Relaxed crystal structures

La2ZnO4 (Cmce), relaxed in r2SCANh:
{"group": "Cmce", "cell": {"a": 5.491, "b": 12.572, "c": 5.659}, "sites": [["Zn", "4a", 0, 0, 0], ["La", "8f", 0, 0.3624, 0.0145], ["O", "8e", 0.25, 0.0163, 0.25], ["O", "8f", 0, 0.182, 0.9335]]}

Tm2Te4O11 (C2/c), relaxed in r2SCANh:
{"group": "C2/c", "cell": {"a": 12.251, "b": 5.06, "c": 15.994, "beta": 105.65}, "sites": [["Tm", "8f", 0.1188, 0.2493, 0.0362], ["Te", "8f", 0.1213, 0.2183, 0.6972], ["Te", "8f", 0.1282, 0.2188, 0.3752], ["O", "4e", 0, 0.6544, 0.25], ["O", "8f", 0.0233, 0.0778, 0.594], ["O", "8f", 0.0703, 0.3943, 0.4562], ["O", "8f", 0.146, 0.4435, 0.165], ["O", "8f", 0.2079, 0.0476, 0.9476], ["O", "8f", 0.2456, 0.0631, 0.625]]}

MgHgTe2 (R3m), relaxed in r2SCANh:
{"group": "R3m", "cell": {"a": 4.609, "c": 22.412}, "sites": [["Mg", "3a", 0, 0, 0], ["Hg", "3a", 0, 0, 0.4982], ["Te", "3a", 0, 0, 0.3713], ["Te", "3a", 0, 0, 0.8747]]}

MgHgTe2 (I-42d), relaxed in r2SCANh:
{"group": "I-42d", "cell": {"a": 6.499, "c": 13.069}, "sites": [["Mg", "4a", 0, 0, 0], ["Hg", "4b", 0, 0, 0.5], ["Te", "8d", 0.2436, 0.25, 0.125]]}

YInO3 (P63cm), relaxed in r2SCANh:
{"group": "P6_3cm", "cell": {"a": 6.271, "c": 12.25}, "sites": [["Y", "2a", 0, 0, 0], ["Y", "4b", "1/3", "2/3", 0.0356], ["In", "6c", 0.3334, 0, 0.2702], ["O", "2a", 0, 0, 0.3018], ["O", "4b", "1/3", "2/3", 0.2429], ["O", "6c", 0.306, 0, 0.0994], ["O", "6c", 0.362, 0, 0.4394]]}

TlTaO4 (P2/c), relaxed in r2SCANh:
{"group": "P2/c", "cell": {"a": 4.963, "b": 5.895, "c": 5.217, "beta": 92.29}, "sites": [["Tl", "2e", 0, 0.1881, 0.25], ["Ta", "2f", 0.5, 0.6718, 0.25], ["O", "4g", 0.2458, 0.1236, 0.6043], ["O", "4g", 0.292, 0.4027, 0.0557]]}
